Relaxed structures: amorphous SiO2/HfO2 with an oxide layer of 75% Tb and 25% Sr

Each slab has the added oxide between SiO2 below and HfO2 above. Learned potentials melted, quenched and relaxed it. DFT then relaxed only its middle, for up to 12 steps.

A slab (Hf24O107Si24Sr2Tb6), relaxed in r2SCAN:
163
Lattice="10.5 0 0 0 10.5 0 0 0 29" pbc="T T F"
O 0.076 7.246 5.086
O 2.615 6.814 5.262
O 7.717 6.801 5.616
O 3.907 4.44 5.667
O 1.752 9.341 5.728
O 5.443 2.107 5.753
O 6.523 4.466 5.804
Si 1.427 7.761 5.838
O 3.986 0.092 5.913
O 5.176 6.732 5.905
Si 9.23 7.217 6.016
Si 3.738 6.014 6.095
O 6.92 10.473 6.098
Si 5.208 3.607 6.23
O 9.103 8.836 6.201
Si 5.449 0.635 6.432
Si 6.545 5.991 6.372
Si 2.524 10.424 6.66
O 1.488 1.186 6.886
Si 8.323 10.082 6.869
O 9.348 0.839 7.071
O 10.342 3.313 7.1
O 9.539 5.99 7.06
O 1.266 7.563 7.455
Si 0.108 1.765 7.58
O 3.376 6.123 7.68
O 5.057 3.62 7.846
Si 10.142 4.735 7.88
O 6.45 5.825 8.022
O 5.37 0.556 8.052
O 2.964 9.984 8.179
O 7.96 9.428 8.296
O 1.083 5.178 8.491
Si 2.001 6.512 8.451
Si 5.653 4.68 8.91
Si 4.172 0.146 9.057
O 0.102 1.812 9.193
O 9.193 4.53 9.191
O 6.738 3.955 9.832
Si 8.476 9.602 9.8
O 10.1 9.809 9.773
O 4.446 5.068 9.909
O 2.238 7.101 9.91
O 4.771 9.389 9.964
O 4.066 1.348 10.145
Si 0.221 0.67 10.331
Si 8.176 4.373 10.433
O 8.244 8.155 10.396
O 7.872 0.431 10.587
O 1.763 0.534 10.669
O 2.559 3.263 10.757
Si 2.798 1.694 11.135
Si 3.746 4.33 11.17
O 8.532 3.068 11.33
O 8.038 5.722 11.34
Si 2.481 6.996 11.497
Si 4.987 8.797 11.47
O 6.089 7.577 11.621
Si 7.711 7.305 11.651
O 10.023 1.062 11.766
Si 8.423 1.502 11.758
O 3.586 8.083 11.934
O 2.991 5.517 11.968
O 4.73 3.702 12.262
O 1.144 7.217 12.332
O 5.234 9.893 12.599
O 3.007 1.465 12.688
Tb 5.291 1.593 12.874
O 8.446 7.899 12.946
O 7.53 1.353 13.072
Sr 0.858 0.408 13.958
Si 1.226 7.079 13.989
O 2.715 6.672 14.446
Tb 3.847 4.592 14.483
O 10.482 6.133 14.454
O 0.673 8.539 14.459
O 9.748 1.972 14.698
O 4.831 2.519 14.731
Sr 4.388 8.525 14.745
Hf 9.179 7.924 14.791
Tb 10.487 3.909 15.197
O 7.564 6.893 15.272
O 2.679 10.405 15.406
Tb 7.873 1.208 15.564
O 2.137 3.873 15.557
O 5.728 5.031 15.556
O 8.766 9.67 15.58
O 5.562 0.012 15.706
O 8.425 4.389 15.734
Si 7.239 5.48 15.903
Hf 3.999 1.197 16.001
O 10.451 8.034 17.295
O 4.025 8.164 17.273
O 3.655 2.71 17.409
O 0.096 2.916 17.399
O 7.334 2.801 17.463
O 0.194 5.33 17.511
Tb 1.911 9.382 17.531
O 0.082 0.202 17.57
O 7.348 0.247 17.621
O 3.57 5.398 17.554
O 7.288 5.538 17.57
O 7.221 8.233 17.639
O 3.863 0.201 17.781
Hf 1.95 4.136 17.803
Tb 5.411 4.112 17.831
Hf 8.987 9.363 17.917
Hf 8.96 4.065 17.997
Hf 5.564 9.394 17.953
Hf 0.216 6.764 19.014
Hf 3.716 6.801 19.026
Hf 0.219 1.48 19.109
O 1.964 7.843 19.082
Hf 7.222 1.538 19.181
Hf 3.655 1.558 19.242
Hf 7.2 6.874 19.193
O 1.931 2.705 19.256
O 5.444 2.584 19.379
O 8.991 2.666 19.43
O 9.01 7.915 19.406
O 5.429 7.955 19.404
O 1.938 0.183 19.546
O 1.921 5.361 19.528
O 8.943 5.385 19.546
O 5.588 0.094 19.61
O 8.986 0.129 19.603
O 5.486 5.457 19.557
O 0.228 6.541 21.241
O 3.711 6.541 21.242
O 7.221 6.535 21.238
O 0.225 1.293 21.26
O 3.715 1.293 21.259
O 7.221 1.289 21.257
O 7.223 4.006 21.443
O 0.226 9.265 21.442
O 3.721 9.266 21.442
O 7.223 9.261 21.436
O 0.223 4.011 21.452
O 3.723 4.012 21.453
Hf 1.973 5.128 21.731
Hf 5.474 5.123 21.726
Hf 8.973 5.122 21.726
Hf 1.973 10.384 21.74
Hf 5.473 10.379 21.735
Hf 8.975 10.378 21.735
Hf 0.223 2.542 22.847
Hf 3.723 2.542 22.846
Hf 7.223 2.539 22.843
Hf 0.225 7.788 22.827
Hf 3.721 7.79 22.828
Hf 7.223 7.787 22.822
O 1.972 1.246 23.222
O 5.473 1.243 23.212
O 8.973 1.241 23.215
O 1.971 6.496 23.206
O 5.471 6.494 23.193
O 8.974 6.491 23.194
O 1.973 3.691 23.265
O 5.476 3.688 23.265
O 8.969 3.687 23.264
O 1.973 8.938 23.259
O 5.475 8.934 23.254
O 8.972 8.932 23.252

A slab (Hf24O107Si24Sr2Tb6), relaxed in r2SCAN:
163
Lattice="10.5 0 0 0 10.5 0 0 0 29" pbc="T T F"
O 3.533 9.895 5.101
O 1.272 0.677 5.189
O 3.287 2.171 5.156
O 3.229 7.18 5.45
O 9.991 2.781 5.543
Si 2.821 0.724 5.704
O 2.45 4.68 5.667
O 5.011 3.895 5.844
O 9.232 0.253 5.893
Si 0.002 1.269 5.95
O 7.404 2.807 6
Si 3.462 3.5 6.063
Si 3.416 8.642 6.131
Si 2.376 6.126 6.361
Si 8.826 3.444 6.471
O 0.836 6.633 6.523
O 8.62 5.064 6.57
Si 6.089 3.212 6.848
O 1.993 8.897 6.927
O 7.237 9.408 7.018
O 4.726 8.61 7.064
Si 8.752 9.887 7.192
O 3.221 0.674 7.31
O 6.768 6.92 7.264
O 9.786 8.64 7.365
O 0.48 1.343 7.51
Si 0.744 7.982 7.454
O 5.498 1.942 7.67
O 3.233 3.182 7.662
Si 7.53 5.58 7.686
Si 6.188 8.374 7.682
O 6.457 4.384 7.899
O 3.021 6.167 7.876
O 9.069 2.975 8.013
Si 3.953 1.817 8.211
O 8.807 0.345 8.511
Si 9.789 1.639 8.57
O 1.169 7.569 8.99
O 8.226 5.864 9.101
Si 2.557 6.753 9.316
O 6.127 8.623 9.275
O 3.965 1.721 9.789
O 3.756 7.676 9.88
O 10.047 1.781 10.151
Si 4.974 8.567 10.432
O 2.4 5.625 10.478
O 6.502 0.941 10.587
Si 8.412 5.604 10.679
O 4.34 9.966 10.844
Si 4.947 0.974 10.875
O 9.022 4.132 10.913
O 9.566 6.659 11.07
Si 9.732 2.797 11.431
O 6.95 5.711 11.436
Tb 8.26 0.005 11.468
O 5.787 8.007 11.721
O 0.704 3.02 12.043
Si 2.609 6.026 12.055
O 1.531 7.278 12.237
O 4.631 1.69 12.302
Si 10.345 7.422 12.282
O 9.829 8.964 12.258
O 8.721 1.984 12.371
O 4.243 6.115 12.371
Si 5.86 6.516 12.366
O 2.118 4.925 13.122
O 7.288 10.282 13.323
Si 1.386 3.505 13.428
O 9.799 6.776 13.644
Si 3.792 1.362 13.673
O 3.231 10.384 13.775
O 2.629 2.526 13.859
O 6.495 6.595 13.872
Tb 7.024 1.905 14.031
O 6.365 4.046 14.219
Tb 8.813 9.005 14.491
O 10.011 0.348 14.643
O 0.281 3.658 14.57
O 4.894 1.6 14.849
Si 6.891 5.376 14.958
Tb 1.437 9.82 14.984
O 8.372 5.197 15.647
Tb 0.035 6.086 15.597
Sr 5.056 9.623 15.62
Sr 4.186 3.943 15.65
O 0.032 8.249 15.708
O 7.833 1.626 15.983
Tb 10.127 2.077 15.965
O 7.3 8.487 16.029
O 2.908 8.544 16.084
O 1.97 5.164 16.264
O 1.545 0.986 16.404
O 6.043 5.551 16.358
O 6.206 3.13 17.713
Hf 7.459 4.83 17.739
O 8.828 3.241 17.805
O 6.333 10.292 17.794
O 8.919 10.343 17.847
O 0.931 3.132 17.856
O 3.474 3.176 17.928
Hf 2.474 8.339 17.936
Hf 7.697 8.658 17.889
O 3.675 10.308 17.884
Hf 7.447 1.504 18.017
O 3.595 6.556 17.984
O 8.516 6.662 17.954
Hf 2.205 1.385 18.244
Hf 2.16 4.93 18.19
O 0.947 6.917 18.192
O 1.204 9.779 18.599
O 6.104 8.222 19.145
O 6.058 5.1 19.232
Hf 4.909 3.204 19.376
Hf 10.107 3.213 19.437
Hf 4.951 10.228 19.381
Hf 9.904 6.54 19.454
Hf 4.836 6.669 19.497
Hf 10.067 10.34 19.5
O 6.04 1.485 19.614
O 0.766 1.5 19.708
O 0.717 4.919 19.669
O 8.722 1.503 19.847
O 9.068 8.47 19.83
O 3.559 1.436 19.905
O 3.555 4.89 19.936
O 8.705 4.886 19.867
O 3.569 8.459 19.858
O 4.694 3.193 21.554
O 9.947 3.188 21.57
O 4.696 6.695 21.55
O 9.947 6.69 21.571
O 4.694 10.196 21.554
O 9.945 10.186 21.568
O 2.166 6.693 21.748
O 2.167 10.19 21.749
O 2.169 3.193 21.752
O 7.421 3.196 21.759
O 7.423 6.698 21.759
O 7.419 10.199 21.761
Hf 3.286 1.442 22.035
Hf 3.285 4.945 22.035
Hf 3.285 8.443 22.032
Hf 8.537 1.446 22.055
Hf 8.538 4.946 22.055
Hf 8.537 8.448 22.053
Hf 0.706 3.189 23.149
Hf 5.947 3.197 23.142
Hf 0.705 6.691 23.149
Hf 5.947 6.697 23.139
Hf 0.705 10.188 23.148
Hf 5.946 10.198 23.142
O 4.656 1.449 23.511
O 9.914 1.439 23.523
O 4.654 4.95 23.509
O 9.91 4.938 23.528
O 4.654 8.447 23.506
O 9.91 8.446 23.527
O 1.856 1.439 23.567
O 7.097 1.449 23.577
O 1.853 4.944 23.567
O 7.094 4.947 23.572
O 1.854 8.437 23.567
O 7.094 8.449 23.573

A slab (Hf24O107Si24Sr2Tb6), relaxed in r2SCAN:
163
Lattice="10.5 0 0 0 10.5 0 0 0 29" pbc="T T F"
O 6.418 1.572 5.208
O 6.151 4.342 5.234
O 4.098 6.416 5.209
O 1.29 6.825 5.253
O 8.534 3.008 5.381
O 9.166 7.465 5.353
O 7.341 9.453 5.515
O 0.769 2.7 5.78
Si 6.956 3.012 5.777
O 10.021 4.987 5.843
Si 5.498 5.743 5.841
O 6.619 6.899 5.785
O 4.811 10.078 5.773
Si 2.75 7.057 5.948
Si 6.309 0.128 5.967
Si 10.364 6.546 5.983
Si 7.791 7.989 6.068
O 2.642 0.963 6.238
Si 9.867 3.431 6.188
O 2.774 8.665 6.179
Si 3.431 10.082 6.602
Si 2.055 2.389 6.736
O 3.116 3.634 6.756
O 5.06 5.32 7.348
O 2.64 6.227 7.342
O 6.863 2.955 7.41
O 6.517 0.387 7.552
O 10.346 6.828 7.594
Si 3.524 4.917 7.701
O 8.091 8.083 7.675
O 9.66 3.035 7.763
O 3.594 10.123 8.208
O 1.585 2.335 8.294
Si 6.589 1.735 8.438
Si 9.029 7.041 8.514
O 8.13 5.674 8.688
Si 0.14 2.696 8.993
O 5.232 2.354 9.152
O 3.564 4.498 9.263
O 7.634 1.669 9.616
O 5.706 9.577 9.666
O 10.146 1.342 9.787
Si 4.122 9.92 9.756
O 0.121 4.077 9.857
Si 4.808 3.687 9.956
O 9.867 6.874 9.969
Si 7.314 5.695 10.11
O 6.005 4.747 10.215
O 8.28 9.707 10.243
O 6.994 7.286 10.283
Si 8.723 0.777 10.385
O 3.773 0.755 10.621
Si 6.854 8.898 10.627
Si 10.014 5.375 10.704
O 3.452 8.749 10.652
O 8.43 5.114 11.165
O 4.114 3.251 11.394
O 8.637 1.239 11.925
Si 3.98 1.659 11.945
O 0.397 5.328 12.036
O 6.415 9.027 12.124
Si 2.942 8.567 12.201
O 2.567 7.049 12.362
O 1.67 9.637 12.381
Tb 2.816 5.001 12.609
O 2.534 1.68 12.766
O 5.192 1.304 12.872
Si 1.61 0.422 13.339
Si 9.068 0.706 13.382
O 8.799 9.612 13.382
O 0.139 1.125 13.541
O 3.928 9.008 13.474
Tb 6.033 10.088 13.917
Tb 9.956 5.173 14.048
O 4.343 5.378 14.189
O 1.637 4.598 14.37
O 8.037 1.386 14.463
O 7.79 4.652 14.469
O 9.498 7.178 14.636
Si 8.821 8.65 14.748
O 2.076 0.138 14.859
O 7.223 8.348 14.991
Tb 6.242 6.178 15.151
Hf 3.211 9.002 15.465
Sr 1.719 2.479 15.559
Hf 7.866 3.062 15.624
O 1.809 7.653 15.616
O 9.87 3.526 15.736
O 9.704 9.591 15.735
Tb 2.846 5.815 15.787
O 4.771 10.408 15.856
O 4.527 7.465 16.056
O 6.028 3.478 16.356
Sr 10.264 7.244 17.094
O 1.238 5.048 17.361
O 6.384 6.056 17.401
O 8.497 2.218 17.54
Tb 9.741 0.237 17.637
O 3.411 2.087 17.594
O 8.886 5.301 17.619
O 3.138 9.17 17.609
O 0.734 2.016 17.672
Hf 4.575 0.238 17.807
O 3.822 5.389 17.835
Hf 10.17 3.791 17.93
O 8.696 8.85 17.871
Hf 4.925 3.561 18.04
Hf 4.966 7.308 18.129
O 5.811 9.234 18.323
O 5.845 1.627 18.488
O 1.194 7.22 19.066
Hf 2.098 1.955 19.246
Hf 2.231 5.428 19.225
Hf 7.623 5.61 19.166
O 0.931 10.484 19.159
O 6.372 3.948 19.339
Hf 7.542 2.179 19.358
Hf 7.551 8.806 19.367
Hf 2.143 8.934 19.376
O 1.043 3.754 19.535
O 6.314 7.137 19.626
O 3.514 0.271 19.703
O 8.44 0.312 19.656
O 3.565 3.621 19.732
O 8.894 3.723 19.723
O 3.622 7.256 19.725
O 8.824 7.172 19.829
O 2.402 1.979 21.415
O 7.652 1.979 21.418
O 2.402 5.481 21.415
O 7.652 5.48 21.417
O 2.403 8.979 21.414
O 7.653 8.977 21.417
O 4.931 1.978 21.613
O 10.18 1.976 21.617
O 4.931 5.477 21.612
O 10.18 5.476 21.615
O 4.931 8.979 21.611
O 10.181 8.977 21.614
Hf 3.82 0.229 21.899
Hf 9.07 0.224 21.902
Hf 3.819 3.729 21.898
Hf 9.068 3.725 21.903
Hf 3.818 7.228 21.897
Hf 9.068 7.226 21.902
Hf 1.156 1.976 23.002
Hf 6.405 1.977 23.002
Hf 1.156 5.475 23.002
Hf 6.405 5.477 23.002
Hf 1.157 8.975 23.001
Hf 6.404 8.977 23.001
O 0.011 0.225 23.427
O 2.453 0.228 23.371
O 5.26 0.229 23.424
O 7.702 0.227 23.375
O 0.01 3.726 23.43
O 2.451 3.728 23.37
O 5.26 3.729 23.426
O 7.701 3.729 23.376
O 0.012 7.226 23.427
O 2.452 7.228 23.373
O 5.26 7.228 23.424
O 7.701 7.228 23.377

A slab (Hf24O107Si24Sr2Tb6), relaxed in r2SCAN:
163
Lattice="10.5 0 0 0 10.5 0 0 0 29" pbc="T T F"
O 2.559 4.74 5.127
O 4.433 6.752 5.14
O 5.259 4.156 5.196
O 10.474 4.151 5.463
Si 4.066 5.213 5.574
O 2.59 8.597 5.573
O 5.133 9.379 5.636
O 5.955 1.586 5.681
O 7.864 3.404 5.874
O 10.284 9.016 5.851
Si 4.122 8.143 5.979
Si 6.244 3.152 6.061
Si 1.242 4.993 6.078
O 0.971 6.608 6.109
O 7.634 10.082 6.138
Si 6.064 0.06 6.295
Si 1.165 8.214 6.281
Si 9.262 3.897 6.538
Si 8.955 9.348 6.777
O 3.843 5.244 7.173
O 9.126 5.378 7.18
O 8.441 7.936 7.351
O 5.896 3.523 7.606
O 1.379 4.453 7.63
O 4.256 7.725 7.578
O 5.434 0.229 7.794
O 9.848 2.943 7.753
O 1.408 8.662 7.814
O 6.817 6.023 7.954
Si 8.358 6.497 8.03
O 9.446 10.3 7.991
Si 3.867 6.323 8.367
O 1.655 2.405 8.743
Si 0.545 3.571 8.727
Si 6.134 4.733 8.668
O 2.561 6.731 9.188
Si 2.151 8.337 9.248
Si 4.621 10.389 9.163
O 4.868 5.539 9.367
O 3.503 9.223 9.37
Si 9.986 0.091 9.493
O 3.753 1.194 9.494
O 1.126 0.179 9.635
O 8.737 6.406 9.625
Si 2.193 1.417 9.837
O 6.814 3.937 9.88
O 0.479 4.259 10.163
O 9.24 1.34 10.293
O 5.746 10.112 10.262
O 1.369 8.336 10.667
O 9.532 9.548 10.691
O 7.325 8.136 10.85
Si 8.035 6.729 11.052
O 2.178 2.053 11.318
Si 6.274 4.219 11.374
Si 6.474 9.35 11.462
Si 9.002 0.334 11.634
O 6.796 5.784 11.604
Tb 2.13 4.371 11.654
O 4.695 4.325 11.771
O 7.477 10.471 12.09
Si 1.757 8.082 12.229
O 9.083 6.522 12.294
O 2.548 6.671 12.286
O 6.894 3.208 12.426
O 5.38 8.66 12.466
O 9.948 0.76 12.843
O 2.594 9.344 12.846
Tb 4.669 6.38 13.13
Tb 1.576 1.054 13.188
O 0.429 8.07 13.207
O 1.128 3.444 13.342
O 4.014 1.08 13.577
Si 9.521 7.416 13.609
Tb 5.038 3.008 13.806
Sr 8.43 4.244 13.9
O 3.394 4.658 13.866
O 8.3 8.4 13.94
Hf 4.419 9.706 13.984
O 6.235 5.673 14.518
O 9.672 6.337 14.843
O 6.215 9.969 14.779
Hf 2.002 3.883 15.076
O 6.739 3.011 15.18
O 4.413 7.665 15.175
Si 7.638 9.289 15.195
O 1.497 1.689 15.381
O 3.166 9.967 15.618
O 8.74 10.367 15.568
O 3.711 2.952 15.743
O 10.213 3.958 15.788
O 1.552 5.729 15.92
Si 10.441 5.555 16.107
Tb 9.828 1.481 16.288
Hf 6.063 6.569 16.253
O 7.254 8.18 16.35
Hf 3.212 1.253 16.635
Hf 3.37 8.408 16.947
Hf 6.45 3.412 17.025
O 7.527 5.263 17.232
O 5.006 5.003 17.27
O 8.05 2.235 17.491
O 5.05 1.861 17.631
O 10.023 6.106 17.577
O 4.873 7.473 17.907
O 1.819 1.744 17.995
O 1.684 8.127 18.011
O 3.551 10.027 18.098
O 9.87 0.394 18.19
O 1.469 4.496 18.503
Hf 1.317 6.361 18.955
Hf 8.549 5.449 19.055
Hf 4.941 5.476 19.24
Tb 1.415 10.319 19.171
Hf 8.746 1.746 19.28
O 9.251 3.685 19.282
O 6.293 3.798 19.253
Sr 5.859 9.051 19.49
Hf 5.065 2.237 19.564
Hf 1.82 2.974 19.631
O 3.723 3.775 19.648
O 6.827 1.126 19.949
O 3.225 6.455 19.897
O 6.768 6.458 19.853
O 10.166 6.508 19.998
O 3.223 1.323 20.056
O 0.18 1.602 20.099
O 1.588 5.08 21.617
O 5.09 5.081 21.618
O 8.591 5.08 21.616
O 1.59 10.329 21.619
O 5.088 10.33 21.619
O 8.592 10.33 21.619
O 1.59 2.355 21.811
O 5.09 2.356 21.813
O 8.587 2.356 21.811
O 1.589 7.607 21.809
O 5.09 7.607 21.812
O 8.589 7.606 21.811
Hf 3.339 1.24 22.102
Hf 6.838 1.241 22.102
Hf 10.338 1.241 22.101
Hf 3.339 6.492 22.1
Hf 6.839 6.492 22.1
Hf 10.338 6.491 22.099
Hf 1.59 3.826 23.2
Hf 5.09 3.827 23.201
Hf 8.589 3.827 23.201
Hf 1.59 9.076 23.201
Hf 5.09 9.077 23.202
Hf 8.591 9.076 23.202
O 3.339 2.68 23.627
O 6.839 2.679 23.629
O 10.339 2.68 23.624
O 3.338 5.121 23.574
O 6.841 5.12 23.574
O 10.338 5.121 23.574
O 3.338 7.929 23.626
O 6.84 7.928 23.628
O 10.34 7.929 23.625
O 3.339 10.37 23.577
O 6.839 10.369 23.576
O 10.34 10.371 23.576

A slab (Hf24O107Si24Sr2Tb6), relaxed in r2SCAN:
163
Lattice="10.5 0 0 0 10.5 0 0 0 29" pbc="T T F"
O 8.712 0.802 5.13
O 0.924 1.578 5.245
O 3.571 0.845 5.297
O 3.072 6.178 5.286
O 9.361 3.34 5.372
O 2.744 3.464 5.386
O 6.132 10.405 5.528
O 8.337 8.736 5.572
Si 9.87 1.815 5.71
O 0.664 5.128 5.694
Si 2.43 1.911 5.814
O 8.807 6.131 5.782
O 4.128 8.732 5.756
Si 2.249 4.91 5.934
Si 7.721 10.218 5.874
Si 9.651 4.77 6.116
Si 4.583 10.281 6.055
Si 3.612 7.319 6.342
Si 8.448 7.494 6.612
O 4.711 6.505 7.221
O 9.931 1.533 7.314
O 7.008 7.413 7.306
O 2.51 1.845 7.441
O 2.352 7.602 7.352
O 7.852 10.403 7.486
O 2.392 4.998 7.559
O 4.439 0.126 7.658
O 9.295 4.494 7.689
O 9.434 7.773 7.89
O 7.606 2.42 7.982
O 6.715 4.896 8.07
Si 6.062 6.389 8.081
Si 8.604 1.15 8.167
Si 7.96 3.932 8.441
Si 2.115 6.365 8.391
Si 3.667 1.329 8.46
O 4.771 2.489 8.836
O 0.717 6.523 9.152
Si 9.962 7.511 9.378
O 3.042 0.439 9.632
O 5.731 6.781 9.619
O 9.08 0.826 9.677
O 3.106 6.507 9.661
O 8.168 4.092 10.042
O 10.261 8.944 10.115
O 8.986 6.628 10.299
Si 4.745 2.942 10.448
O 4.556 4.539 10.384
Si 4.472 6.134 10.411
Si 10.01 10.448 10.698
O 0.892 0.758 10.968
Si 2.536 0.827 11.105
Si 8.724 5.233 11.095
O 3.206 2.402 11.173
O 5.928 2.392 11.32
O 9.864 4.446 11.887
O 4.341 6.695 11.926
O 9.091 10.484 12.075
O 7.583 5.645 12.195
O 3.121 10.461 12.289
Sr 1.697 4.086 12.489
Tb 8.622 2.454 12.817
O 8.067 8.184 13.05
O 4.281 4.345 13.194
Sr 4.848 1.916 13.406
O 0.294 2.306 13.395
Si 4.58 5.885 13.36
O 0.236 8.931 13.416
Si 9.189 9.36 13.357
Si 7.63 6.656 13.5
Tb 2.605 8.707 13.704
O 6.009 6.533 13.961
O 7.094 1.796 14.125
O 3.497 6.588 14.374
O 8.584 6.201 14.675
O 8.872 10.145 14.754
Si 0.204 2.835 14.928
O 1.111 4.213 15.012
O 2.234 10.332 14.983
O 9.098 3.218 15.062
O 4.504 9.049 15.192
O 1.427 7.723 15.434
O 3.811 1.96 15.692
Tb 0.366 9.673 15.836
O 0.414 1.616 15.973
Hf 1.981 5.94 16.01
Tb 7.833 1.375 16.091
O 3.7 4.63 16.114
Tb 5.107 7.111 16.2
Hf 3.738 10.481 16.277
Tb 8.779 5.044 16.488
O 6.559 5.484 16.558
Si 3.484 3.167 16.69
O 5.94 0.523 16.957
O 0.457 5.857 17.283
O 3.289 6.757 17.397
O 9.535 0.034 17.637
O 2.1 3.007 17.562
O 7.369 3.248 17.64
O 1.795 10.368 17.625
O 4.466 3.074 18.032
O 9.844 3.156 17.971
Hf 0.584 1.582 18.078
O 4.123 9.636 18.052
Hf 5.916 4.556 18.19
O 8.755 6.591 18.242
O 5.67 6.677 18.637
Hf 5.805 0.057 18.897
Hf 0.29 6.408 19.18
O 7.12 8.981 19.244
O 7.431 1.184 19.347
Hf 8.502 3.116 19.42
Hf 3.584 6.697 19.404
O 1.849 7.978 19.432
Hf 2.964 3.302 19.535
O 2.022 5.161 19.472
Hf 2.741 9.883 19.503
Hf 8.833 10.101 19.468
O 1.97 1.473 19.641
Hf 7.509 6.909 19.641
O 7.225 4.799 19.695
O 4.475 4.779 19.937
O 4.512 1.125 19.978
O 9.865 1.364 19.95
O 9.839 4.86 20.042
O 9.669 8.259 19.983
O 4.341 8.48 20.1
O 3.239 3.093 21.617
O 8.493 3.111 21.617
O 3.244 6.582 21.623
O 8.496 6.611 21.616
O 3.238 10.106 21.627
O 8.49 10.1 21.625
O 0.515 3.104 21.819
O 5.767 3.102 21.805
O 0.523 6.605 21.816
O 5.769 6.599 21.806
O 0.516 10.102 21.831
O 5.762 10.103 21.821
Hf 4.646 1.354 22.107
Hf 9.904 1.355 22.11
Hf 4.647 4.849 22.101
Hf 9.903 4.857 22.102
Hf 4.655 8.348 22.105
Hf 9.903 8.352 22.114
Hf 1.987 3.1 23.206
Hf 7.232 3.107 23.197
Hf 1.987 6.596 23.208
Hf 7.237 6.602 23.198
Hf 1.988 10.1 23.215
Hf 7.235 10.104 23.205
O 0.836 1.355 23.64
O 3.277 1.353 23.583
O 6.085 1.359 23.63
O 8.523 1.361 23.571
O 3.277 4.84 23.577
O 0.834 4.855 23.635
O 6.082 4.853 23.627
O 8.524 4.861 23.568
O 0.838 8.347 23.645
O 3.279 8.344 23.571
O 6.088 8.35 23.629
O 8.527 8.353 23.581

A slab (Hf24O107Si24Sr2Tb6), relaxed in r2SCAN:
163
Lattice="10.5 0 0 0 10.5 0 0 0 29" pbc="T T F"
O 4.519 5.859 5.078
O 6.736 7.377 5.217
O 4.384 8.617 5.18
O 4.951 3.143 5.413
O 5.227 0.574 5.615
O 8.844 5.83 5.556
Si 5.155 7.275 5.601
O 8.979 3.137 5.755
O 2.621 10.382 5.867
O 0.638 4.596 6.012
Si 4.517 4.554 6.069
Si 4.161 9.939 6.087
Si 8.043 7.101 6.152
O 9.036 8.365 6.214
O 8.569 0.456 6.261
O 1.422 2.11 6.322
Si 9.541 4.578 6.271
Si 5.426 1.963 6.43
Si 8.461 1.982 6.776
O 3.075 4.313 6.763
Si 1.598 0.597 6.903
Si 1.624 3.633 6.877
O 6.899 2.22 6.995
Si 9.264 9.726 7.051
O 0.322 10.137 7.095
O 5.689 4.797 7.176
O 5.017 7.252 7.228
O 7.51 6.721 7.65
O 4.37 9.854 7.726
O 4.508 1.939 7.784
O 9.303 4.631 7.905
Si 6.006 6.187 7.949
O 9.339 2.092 8.158
O 2.257 0.732 8.381
O 1.1 3.578 8.43
O 8.564 9.489 8.518
Si 3.866 0.668 8.567
Si 10.008 3.449 8.79
O 5.76 6.198 9.537
O 6.591 8.702 10.034
Si 7.913 9.693 9.982
O 4.165 0.708 10.143
O 7.596 0.692 10.267
O 9.724 3.492 10.353
Si 5.817 7.436 10.591
O 4.261 7.8 11.027
O 8.93 9.057 11.149
O 0.148 5.676 11.539
Si 4.387 1.288 11.621
O 4.661 2.936 11.554
Si 9.771 4.287 11.771
O 3.516 5.375 11.77
Sr 7.57 2.148 11.949
O 6.524 6.847 11.941
Si 3.538 6.959 12.2
O 8.284 4.539 12.273
O 5.643 0.638 12.358
Si 4.192 4.128 12.548
O 2.002 7.439 12.508
O 3.098 1.136 12.61
Si 9.21 9.174 12.72
Si 0.607 6.603 12.755
O 10.421 3.287 12.871
O 10.036 7.746 13.25
O 5.598 4.673 13.324
O 10.22 10.285 13.268
Si 5.981 6.32 13.363
O 4.494 7.021 13.531
O 7.891 9.183 13.68
O 3.327 3.676 13.816
O 0.785 5.578 14.019
Si 3.251 0.793 14.219
O 3.527 9.707 14.369
Tb 6.016 10.367 14.361
Tb 1.241 3.216 14.537
O 7.354 1.651 14.619
O 6.962 6.512 14.589
Tb 1.254 9.321 14.559
Sr 8.433 4.38 14.653
O 1.804 1.092 14.877
O 4.498 1.473 14.996
Tb 5.065 3.523 15.466
Si 0.71 6.107 15.625
O 1.538 7.446 15.609
Tb 8.342 7.942 15.559
O 9.626 6.222 15.924
Tb 8.813 0.968 16.046
O 9.999 2.828 15.98
O 10.102 9.489 16.205
O 7.011 9.658 16.278
O 1.12 4.729 16.376
O 6.897 4.158 16.462
O 3.747 4.581 16.67
Hf 10.401 3.718 17.834
O 8.363 7.877 17.949
O 4.969 0.119 18.049
O 8.556 2.449 18.031
O 1.627 2.585 18.03
O 1.636 10.456 18.03
O 5.047 8.086 18.11
O 1.699 7.993 18.198
Hf 10.457 9.25 18.233
O 8.659 10.409 18.171
O 5.114 2.976 18.254
Hf 6.741 9.421 18.259
Hf 7.065 3.883 18.353
Hf 3.112 3.998 18.36
Hf 3.348 9.402 18.487
O 8.946 4.982 18.645
O 1.2 4.989 18.921
O 6.6 5.608 19.319
O 3.566 5.626 19.485
Hf 8.443 6.707 19.534
Hf 5.074 1.475 19.635
Hf 1.555 1.346 19.654
Hf 8.65 1.278 19.712
Hf 1.724 6.698 19.662
Hf 5.111 6.868 19.669
O 6.79 0.282 19.799
O 10.414 0.07 19.88
O 10.285 7.689 19.933
O 3.329 0.244 19.959
O 10.334 2.666 20.023
O 3.296 2.76 20.127
O 3.369 8.092 20.141
O 6.859 8.059 20.099
O 6.915 2.754 20.151
O 1.598 1.593 21.784
O 5.09 1.591 21.786
O 8.585 1.591 21.786
O 1.595 6.849 21.759
O 5.088 6.845 21.764
O 8.586 6.846 21.76
O 1.595 4.12 21.969
O 5.09 4.118 21.98
O 8.591 4.117 21.975
O 1.597 9.376 21.958
O 5.1 9.374 21.961
O 8.595 9.375 21.959
Hf 3.346 8.257 22.239
Hf 6.845 8.256 22.242
Hf 10.346 8.26 22.238
Hf 3.342 3.002 22.272
Hf 6.84 3.003 22.273
Hf 10.343 3.005 22.267
Hf 1.594 5.598 23.348
Hf 1.598 0.336 23.362
Hf 5.097 0.336 23.365
Hf 8.595 0.335 23.363
Hf 5.09 5.598 23.355
Hf 8.592 5.598 23.351
O 3.344 1.63 23.746
O 6.84 1.632 23.747
O 10.344 1.631 23.737
O 3.34 6.889 23.717
O 6.84 6.89 23.718
O 10.342 6.89 23.71
O 3.339 4.447 23.792
O 10.345 4.45 23.785
O 6.842 4.45 23.79
O 3.348 9.686 23.776
O 6.849 9.687 23.781
O 10.347 9.687 23.776
